Relaxed surfaces of InSc2Ru3 (P-3m1)

Miller indices refer to the conventional cell with roughly a = 4.5 Å, c = 5.5 Å. A slab's termination, or an adsorbate's site, needn't be the most stable one. Unless it was free, the lattice is the bulk crystal's, which may come from another functional.

A (01-12) slab (5 In, 15 Ru and 10 Sc atoms), relaxed in r2SCAN:
30
Lattice="4.5436 0 0 0 9.5865 0 0 0 25.3561" pbc="T T F"
Ru 0 4.768 7.304
Sc 2.272 2.234 7.497
In 0 0.11 8.198
Ru 2.272 4.714 8.191
Ru 0 2.831 8.812
Sc 2.272 7.514 8.884
Ru 2.272 0.581 9.605
Sc 0 5.41 9.851
Ru 0 8.058 10.369
In 2.272 3.231 10.497
Ru 2.272 5.964 11.09
Sc 0 1.12 11.179
Sc 2.272 8.557 11.938
Ru 0 3.761 11.966
Ru 2.272 1.667 12.678
In 0 6.461 12.678
Sc 2.272 4.364 13.418
Ru 0 9.16 13.39
Sc 0 2.214 14.177
Ru 2.272 6.957 14.266
In 2.272 0.104 14.859
Ru 0 4.863 14.987
Sc 0 7.511 15.505
Ru 2.272 2.753 15.752
Ru 0 0.503 16.544
Sc 2.272 5.407 16.472
In 0 3.224 17.158
Ru 2.272 8.207 17.165
Sc 2.272 1.101 17.859
Ru 0 8.153 18.052

A (02-21) slab (12 In, 36 Ru and 24 Sc atoms), relaxed in r2SCAN:
72
Lattice="9.0873 0 0 -2.2718 11.6342 0 0 0 26.009" pbc="T T F"
In 6.814 11.592 7.374
Ru -0.016 9.444 7.473
Ru 4.563 9.438 7.471
Sc 2.387 1.931 8.17
Sc 6.7 1.926 8.172
Ru 6.816 9.107 8.395
Ru 2.274 9.215 8.412
Sc 0.003 4.286 8.746
Sc 4.542 4.343 8.769
Ru 0.011 11.129 9.078
Ru 4.536 11.125 9.078
In 2.267 6.532 9.232
In 6.823 6.483 9.262
Ru 0.003 1.73 9.464
Ru 4.542 1.785 9.552
Sc 0.011 8.485 10.023
Sc 4.535 8.485 10.023
Ru 2.271 3.908 10.063
Ru 6.818 3.888 10.074
Sc 6.817 10.829 10.605
Sc 2.273 10.852 10.617
Ru 0.007 5.949 10.794
Ru 4.538 5.965 10.81
In 2.257 1.363 11.185
In 6.831 1.357 11.188
Ru 2.273 8.245 11.449
Ru 6.815 8.238 11.424
Sc 0.002 3.422 11.762
Sc 4.542 3.423 11.763
Ru -0.001 10.395 12.083
Ru 4.546 10.396 12.087
Sc 2.271 5.671 12.353
Sc 6.817 5.674 12.359
Ru 0.001 0.871 12.73
Ru 4.544 0.869 12.733
In -0.01 7.81 12.999
In 4.553 7.816 13.01
Ru 2.272 3.123 13.277
Ru 6.814 3.121 13.279
Sc 6.814 9.953 13.65
Sc 2.273 9.955 13.656
Ru -0.003 5.231 13.922
Ru 4.545 5.232 13.926
Sc 2.274 0.57 14.246
Sc 6.814 0.57 14.247
Ru 2.27 7.382 14.56
Ru 6.816 7.389 14.585
In -0.016 2.636 14.821
In 4.558 2.629 14.824
Ru 0.005 9.662 15.199
Ru 4.537 9.677 15.215
Sc 2.271 4.774 15.392
Sc 6.814 4.797 15.404
Ru -0.002 0.105 15.935
Ru 4.545 0.085 15.946
Sc 0.009 7.141 15.986
Sc 4.532 7.141 15.986
Ru 2.273 2.208 16.457
Ru 6.813 2.263 16.545
In 6.808 9.143 16.747
In 2.277 9.095 16.777
Ru 0.007 4.502 16.931
Ru 4.533 4.498 16.931
Sc 0.002 11.284 17.24
Sc 4.54 11.34 17.263
Ru 2.27 6.412 17.597
Ru 6.815 6.52 17.614
Sc 0.115 2.067 17.837
Sc 4.429 2.061 17.839
Ru -0.019 6.189 18.538
Ru 4.559 6.182 18.536
In 6.817 4.035 18.635

A (10-11) slab (10 In, 30 Ru and 20 Sc atoms), relaxed in r2SCAN:
60
Lattice="7.1142 0 0 -2.9019 8.6115 0 0 0 30.8756" pbc="T T F"
Ru 1.783 0.096 7.908
Sc -1.567 6.138 7.92
Sc -0.024 2.473 8.165
Ru 3.709 8.354 8.594
Ru 4.729 4.026 8.727
In 4.255 1.316 8.872
In 2.546 5.775 8.853
Ru 0.399 7.433 9.396
Ru 2.128 3.07 9.496
Sc -0.035 4.763 10.24
Sc 1.368 0.527 10.371
Ru 6.309 2.147 10.622
Ru 4.873 6.398 10.57
Sc 2.682 8.077 11.124
Sc 4.146 3.796 11.221
Ru 3.543 1.177 11.731
Ru 2.074 5.488 11.676
In 1.328 2.856 12.243
In -0.137 7.134 12.214
Ru 0.578 0.19 12.81
Ru -0.861 4.5 12.756
Sc 5.6 1.873 13.331
Sc 4.141 6.195 13.314
Ru 1.974 7.849 13.803
Ru 3.423 3.548 13.854
Sc 1.259 5.23 14.346
Sc 2.723 0.908 14.359
Ru 0.583 2.588 14.911
Ru -0.866 6.91 14.914
In 5.542 4.27 15.422
In 4.053 8.552 15.453
Ru 4.799 1.623 15.965
Ru 3.346 5.913 15.961
Sc 2.659 3.303 16.516
Sc 1.222 7.593 16.529
Ru 1.96 0.663 17.022
Ru 0.507 4.973 17.072
Sc -0.217 2.338 17.545
Sc -1.661 6.627 17.561
Ru 4.805 4.021 18.065
Ru 3.341 8.323 18.119
In 4.055 1.355 18.633
In 2.618 5.688 18.662
Ru 1.839 3.034 19.145
Ru 0.406 7.334 19.199
Sc 1.236 0.416 19.655
Sc -0.202 4.745 19.751
Ru 6.187 2.065 20.254
Ru 4.721 6.424 20.305
Sc 4.014 3.684 20.505
Sc 2.515 8.06 20.636
Ru 3.255 1.142 21.379
Ru 2.082 5.39 21.479
In 1.128 2.895 22.003
In -0.066 7.048 22.023
Ru 0.653 0.185 22.149
Ru -1.228 4.469 22.281
Sc 5.406 1.739 22.711
Ru 3.599 4.115 22.968
Sc 4.048 6.684 22.956

A (11-20) slab (5 In, 15 Ru and 10 Sc atoms), relaxed in r2SCAN:
30
Lattice="5.4743 0 0 0 7.8698 0 0 0 23.9873" pbc="T T F"
In 0 0 7.333
Sc 3.724 2.598 7.508
Sc 1.75 5.272 7.508
Ru 2.737 0 7.59
Ru 1.066 2.523 7.553
Ru 4.408 5.347 7.553
Ru 4.54 1.305 9.708
In 0 3.935 9.72
Ru 2.737 3.935 9.697
Ru 0.934 6.565 9.708
Sc 1.806 1.315 9.763
Sc 3.668 6.554 9.763
In 0 0 11.994
Ru 2.737 0 11.994
Ru 0.939 2.631 11.994
Sc 3.688 2.625 11.994
Sc 1.787 5.244 11.994
Ru 4.535 5.239 11.994
Sc 1.806 1.315 14.224
Sc 3.668 6.554 14.224
Ru 4.54 1.305 14.28
In 0 3.935 14.267
Ru 2.737 3.935 14.291
Ru 0.934 6.565 14.28
Ru 2.737 0 16.398
Ru 1.066 2.523 16.434
Ru 4.408 5.347 16.434
Sc 3.724 2.598 16.48
Sc 1.75 5.272 16.48
In 0 0 16.654
